Relaxed structures from a DFT study of the etch step (*Si)GeF3 + HF(g) → *SiH + GeF4(g) (HF breaking the last Ge-Si back bond; once the site has reacted with 2 F2; Ge in place of the reacting Si atom) on Si(100)-(2×1), with one F on each dimer atom

They can include metastable forms and reference structures, such as a clean host or a free molecule. Learned potentials proposed many of the starting structures, and made any amorphous part.

A slab (F13GeH17Si55), relaxed in r2SCAN+rVV10 with the first 32 atoms held:
86
Lattice="10.8715 0 0 0 10.8715 0 0 0 25" pbc="T T F"
H 0.806 0.806 6.004
H 6.24 0.804 6
H 1.912 1.912 6.004
H 7.35 1.914 6
H 3.523 3.523 6.004
H 8.957 3.522 6
H 4.63 4.63 6.004
H 10.068 4.632 6
H 0.804 6.24 6
H 6.241 6.241 6.004
H 1.914 7.35 6
H 7.348 7.348 6.004
H 3.522 8.957 6
H 8.959 8.959 6.004
H 4.632 10.068 6
H 10.066 10.066 6.004
Si 0 0 6.927
Si 5.436 0 6.927
Si 2.718 2.718 6.927
Si 8.154 2.718 6.927
Si 0 5.436 6.927
Si 5.436 5.436 6.927
Si 2.718 8.154 6.927
Si 8.154 8.154 6.927
Si 4.077 1.359 8.286
Si 9.513 1.359 8.286
Si 1.359 4.077 8.286
Si 6.795 4.077 8.286
Si 4.077 6.795 8.286
Si 9.513 6.795 8.286
Si 1.359 9.513 8.286
Si 6.795 9.513 8.286
Si 8.135 0.026 9.646
Si 5.457 2.707 9.646
Si 10.848 2.738 9.637
Si 2.702 5.461 9.645
Si 0.028 8.133 9.647
Si 5.425 8.148 9.642
Si 2.738 10.848 9.612
Si 8.156 5.424 9.665
Si 1.331 1.31 10.893
Si 4.058 4.068 10.941
Si 9.504 9.502 10.925
Si 6.741 6.758 10.999
Si 4.096 9.529 11.011
Si 6.806 1.386 11.074
Si 9.535 4.095 11.071
Si 1.389 6.81 11.081
Si 2.707 2.645 12.19
Si 8.15 8.141 12.249
Si 10.86 10.859 12.265
Si 5.363 5.375 12.378
Si 2.737 8.241 12.434
Si 5.443 10.859 12.416
Si 8.158 2.769 12.47
Si 0.037 5.449 12.474
Si 9.576 1.336 13.71
Si 3.995 1.356 13.669
Si 1.394 3.895 13.65
Si 9.48 6.872 13.709
Si 4.253 6.967 13.727
Si 6.923 9.532 13.693
Si 6.761 4.155 13.823
Si 1.302 9.587 13.757
F 2.654 4.492 14.53
Si 10.357 8.674 14.933
Si 8.702 10.413 14.918
Si 2.217 0.505 14.965
Si 0.486 2.192 14.96
Si 5.413 2.636 15.02
Si 7.728 5.984 14.984
Si 6.092 7.778 14.964
F 1.128 6.32 15.379
Ge 2.821 6.671 15.611
F 6.431 1.601 15.688
F 4.542 3.239 16.2
F 2.667 8.278 16.236
F 0.085 2.623 16.444
F 8.291 5.606 16.425
F 5.618 8.235 16.42
F 8.362 10.719 16.448
F 2.656 0.204 16.467
F 10.611 8.378 16.48
F 5.727 5.494 16.908
F 3.186 5.74 17.032
H 4.819 5.426 17.145

A slab (F13GeH17Si55), relaxed in r2SCAN+rVV10 with the first 32 atoms held:
86
Lattice="10.8715 0 0 0 10.8715 0 0 0 25" pbc="T T F"
H 0.806 0.806 6.004
H 6.24 0.804 6
H 1.912 1.912 6.004
H 7.35 1.914 6
H 3.523 3.523 6.004
H 8.957 3.522 6
H 4.63 4.63 6.004
H 10.068 4.632 6
H 0.804 6.24 6
H 6.241 6.241 6.004
H 1.914 7.35 6
H 7.348 7.348 6.004
H 3.522 8.957 6
H 8.959 8.959 6.004
H 4.632 10.068 6
H 10.066 10.066 6.004
Si 0 0 6.927
Si 5.436 0 6.927
Si 2.718 2.718 6.927
Si 8.154 2.718 6.927
Si 0 5.436 6.927
Si 5.436 5.436 6.927
Si 2.718 8.154 6.927
Si 8.154 8.154 6.927
Si 4.077 1.359 8.286
Si 9.513 1.359 8.286
Si 1.359 4.077 8.286
Si 6.795 4.077 8.286
Si 4.077 6.795 8.286
Si 9.513 6.795 8.286
Si 1.359 9.513 8.286
Si 6.795 9.513 8.286
Si 8.137 0.021 9.645
Si 5.457 2.705 9.641
Si 10.856 2.737 9.639
Si 2.696 5.46 9.643
Si 0.024 8.13 9.647
Si 5.423 8.154 9.645
Si 2.736 10.852 9.616
Si 8.158 5.425 9.665
Si 1.338 1.316 10.908
Si 4.051 4.06 10.929
Si 9.506 9.498 10.93
Si 6.745 6.765 10.998
Si 4.091 9.534 11.019
Si 6.811 1.386 11.063
Si 9.546 4.099 11.065
Si 1.37 6.796 11.081
Si 2.71 2.66 12.213
Si 5.364 5.364 12.348
Si 8.151 8.143 12.266
Si 10.864 10.853 12.269
Si 5.44 0.012 12.416
Si 8.184 2.757 12.446
Si 2.716 8.227 12.417
Si 0.027 5.441 12.502
Si 9.584 1.333 13.713
Si 4.011 1.382 13.692
Si 1.378 3.878 13.688
Si 9.467 6.867 13.749
Si 4.238 6.952 13.677
Si 6.921 9.563 13.688
Si 6.789 4.149 13.763
Si 1.307 9.574 13.755
F 2.584 4.523 14.597
Si 6.065 7.785 14.882
Si 10.355 8.688 14.944
Si 8.698 10.424 14.924
Si 2.242 0.483 14.954
Si 0.504 2.136 14.98
Si 5.447 2.689 15.011
Si 7.661 5.994 14.959
F 1.234 6.454 15.53
F 6.428 1.645 15.716
Ge 2.979 6.736 15.688
F 10.26 4.797 15.849
H 0.078 5.414 16.022
F 4.681 3.463 16.161
F 2.818 8.387 16.188
F 5.603 8.08 16.389
F 2.67 0.208 16.464
F 0.168 2.367 16.521
F 7.84 5.689 16.513
F 10.6 8.401 16.497
F 8.352 10.73 16.451
F 3.347 5.859 17.098

A slab (F13GeH17Si55), relaxed in r2SCAN+rVV10 with the first 32 atoms held:
86
Lattice="10.8715 0 0 0 10.8715 0 0 0 25" pbc="T T F"
H 0.806 0.806 6.004
H 6.24 0.804 6
H 1.912 1.912 6.004
H 7.35 1.914 6
H 3.523 3.523 6.004
H 8.957 3.522 6
H 4.63 4.63 6.004
H 10.068 4.632 6
H 0.804 6.24 6
H 6.241 6.241 6.004
H 1.914 7.35 6
H 7.348 7.348 6.004
H 3.522 8.957 6
H 8.959 8.959 6.004
H 4.632 10.068 6
H 10.066 10.066 6.004
Si 0 0 6.927
Si 5.436 0 6.927
Si 2.718 2.718 6.927
Si 8.154 2.718 6.927
Si 0 5.436 6.927
Si 5.436 5.436 6.927
Si 2.718 8.154 6.927
Si 8.154 8.154 6.927
Si 4.077 1.359 8.286
Si 9.513 1.359 8.286
Si 1.359 4.077 8.286
Si 6.795 4.077 8.286
Si 4.077 6.795 8.286
Si 9.513 6.795 8.286
Si 1.359 9.513 8.286
Si 6.795 9.513 8.286
Si 8.136 0.018 9.645
Si 5.452 2.704 9.647
Si 10.856 2.739 9.633
Si 2.697 5.46 9.644
Si 5.422 8.159 9.643
Si 2.739 10.852 9.618
Si 8.158 5.426 9.659
Si 0.029 8.126 9.651
Si 1.34 1.324 10.902
Si 4.038 4.055 10.939
Si 9.502 9.49 10.93
Si 6.745 6.768 10.987
Si 4.097 9.538 11.027
Si 6.805 1.378 11.066
Si 9.545 4.1 11.053
Si 1.385 6.798 11.09
Si 2.686 2.667 12.235
Si 10.866 10.857 12.248
Si 5.376 5.36 12.334
Si 8.139 8.141 12.271
Si 5.439 0.012 12.44
Si 8.187 2.75 12.43
Si 2.74 8.228 12.432
Si 0.018 5.445 12.486
Si 9.585 1.325 13.691
Si 4.006 1.398 13.71
Si 1.34 3.898 13.707
Si 6.803 4.147 13.743
Si 9.483 6.878 13.733
Si 4.308 6.959 13.684
Si 1.312 9.597 13.734
Si 6.93 9.561 13.715
F 2.562 4.544 14.594
Si 7.714 5.965 14.949
F 1.263 6.714 14.907
Si 6.117 7.766 14.922
Si 10.382 8.687 14.933
Si 8.719 10.424 14.932
Si 2.228 0.499 14.959
Si 0.476 2.142 14.982
Si 5.44 2.729 15.013
Ge 2.887 6.741 15.582
F 6.391 1.7 15.775
F 4.674 3.567 16.125
F 2.833 8.351 16.219
F 5.642 8.034 16.43
F 2.638 0.201 16.471
F 0.059 2.353 16.506
F 10.862 5.022 16.481
F 8.001 5.569 16.467
F 10.673 8.37 16.471
F 8.361 10.762 16.451
H 0.779 5.26 16.917
F 2.62 5.787 16.996

A slab (F13GeH17Si55), relaxed in r2SCAN+rVV10 with the first 32 atoms held:
86
Lattice="10.8715 0 0 0 10.8715 0 0 0 25" pbc="T T F"
H 0.806 0.806 6.004
H 6.24 0.804 6
H 1.912 1.912 6.004
H 7.35 1.914 6
H 3.523 3.523 6.004
H 8.957 3.522 6
H 4.63 4.63 6.004
H 10.068 4.632 6
H 0.804 6.24 6
H 6.241 6.241 6.004
H 1.914 7.35 6
H 7.348 7.348 6.004
H 3.522 8.957 6
H 8.959 8.959 6.004
H 4.632 10.068 6
H 10.066 10.066 6.004
Si 0 0 6.927
Si 5.436 0 6.927
Si 2.718 2.718 6.927
Si 8.154 2.718 6.927
Si 0 5.436 6.927
Si 5.436 5.436 6.927
Si 2.718 8.154 6.927
Si 8.154 8.154 6.927
Si 4.077 1.359 8.286
Si 9.513 1.359 8.286
Si 1.359 4.077 8.286
Si 6.795 4.077 8.286
Si 4.077 6.795 8.286
Si 9.513 6.795 8.286
Si 1.359 9.513 8.286
Si 6.795 9.513 8.286
Si 10.866 2.725 9.636
Si 8.133 5.43 9.617
Si 2.702 5.456 9.649
Si 0.031 8.134 9.641
Si 5.424 8.153 9.646
Si 2.74 10.857 9.649
Si 8.132 0.027 9.651
Si 5.455 2.708 9.654
Si 9.53 9.517 10.92
Si 1.396 1.387 10.962
Si 9.434 4.041 10.971
Si 4.081 4.091 10.958
Si 6.782 6.777 10.974
Si 6.788 1.371 11.084
Si 1.348 6.773 11.076
Si 4.085 9.493 11.052
Si 0.028 0.008 12.246
Si 8.182 8.149 12.246
Si 2.747 2.767 12.334
Si 5.442 5.393 12.347
Si 10.726 5.406 12.324
Si 5.424 10.864 12.441
Si 8.165 2.735 12.476
Si 2.72 8.154 12.465
Si 1.208 4.024 13.615
Si 9.633 1.328 13.717
Si 9.472 6.839 13.717
Si 4.319 6.931 13.724
Si 1.337 9.589 13.718
Si 6.973 9.56 13.668
Si 4.042 1.395 13.761
Si 6.795 4.157 13.826
F 1.862 5.378 14.303
Si 6.114 7.833 14.928
Si 10.434 8.628 14.893
Si 8.778 10.374 14.917
Si 2.228 0.51 14.962
Si 0.525 2.234 14.982
Si 7.696 6.008 15.007
Si 5.65 2.503 15.077
F 6.809 1.382 15.168
F 3.461 3.928 15.439
Ge 3.697 5.662 15.653
F 10.813 5.376 16.106
F 10.849 8.248 16.394
F 5.599 8.305 16.369
F 2.606 0.089 16.458
F 0.117 2.538 16.492
H 0.728 5.707 16.495
F 8.058 5.651 16.513
F 8.455 10.634 16.46
F 5.366 2.751 16.608
F 5.083 5.57 16.687
F 2.434 6.082 16.769

A slab (F9H17Si55), relaxed in r2SCAN+rVV10 with the first 32 atoms held:
81
Lattice="10.8715 0 0 0 10.8715 0 0 0 25" pbc="T T F"
H 0.806 0.806 6.004
H 6.24 0.804 6
H 1.912 1.912 6.004
H 7.35 1.914 6
H 3.523 3.523 6.004
H 8.957 3.522 6
H 4.63 4.63 6.004
H 10.068 4.632 6
H 0.804 6.24 6
H 6.241 6.241 6.004
H 1.914 7.35 6
H 7.348 7.348 6.004
H 3.522 8.957 6
H 8.959 8.959 6.004
H 4.632 10.068 6
H 10.066 10.066 6.004
Si 0 0 6.927
Si 5.436 0 6.927
Si 2.718 2.718 6.927
Si 8.154 2.718 6.927
Si 0 5.436 6.927
Si 5.436 5.436 6.927
Si 2.718 8.154 6.927
Si 8.154 8.154 6.927
Si 4.077 1.359 8.286
Si 9.513 1.359 8.286
Si 1.359 4.077 8.286
Si 6.795 4.077 8.286
Si 4.077 6.795 8.286
Si 9.513 6.795 8.286
Si 1.359 9.513 8.286
Si 6.795 9.513 8.286
Si 8.133 0.02 9.643
Si 5.45 2.699 9.643
Si 10.865 2.73 9.642
Si 8.166 5.42 9.637
Si 2.699 5.453 9.643
Si 0.025 8.126 9.642
Si 5.42 8.165 9.64
Si 2.729 0.002 9.651
Si 4.078 4.082 10.937
Si 6.79 6.786 10.943
Si 9.518 9.509 10.921
Si 1.375 1.395 10.98
Si 9.507 4.064 11.034
Si 4.074 9.513 11.04
Si 6.783 1.357 11.067
Si 1.363 6.783 11.073
Si 2.737 2.784 12.336
Si 5.429 5.422 12.277
Si 8.152 8.159 12.254
Si 0.004 10.863 12.253
Si 8.161 2.716 12.436
Si 10.84 5.419 12.436
Si 2.733 8.161 12.437
Si 5.418 10.858 12.446
Si 9.513 1.242 13.703
Si 3.999 1.379 13.737
Si 6.775 4.139 13.716
Si 4.194 6.813 13.699
Si 9.451 6.842 13.71
Si 1.305 9.546 13.71
Si 6.853 9.467 13.721
Si 1.239 3.939 13.763
H 3.456 5.957 14.649
Si 2.187 0.46 14.947
Si 0.405 2.098 14.942
Si 7.664 5.949 14.941
Si 5.974 7.682 14.932
Si 10.374 8.632 14.91
Si 8.652 10.327 14.933
Si 5.411 2.744 15.017
F 1.872 4.773 14.991
F 6.378 1.792 15.856
F 4.569 3.605 16.054
F 2.591 0.071 16.446
F 0.027 2.517 16.44
F 8.06 5.548 16.439
F 5.566 8.066 16.432
F 10.767 8.246 16.413
F 8.332 10.677 16.459
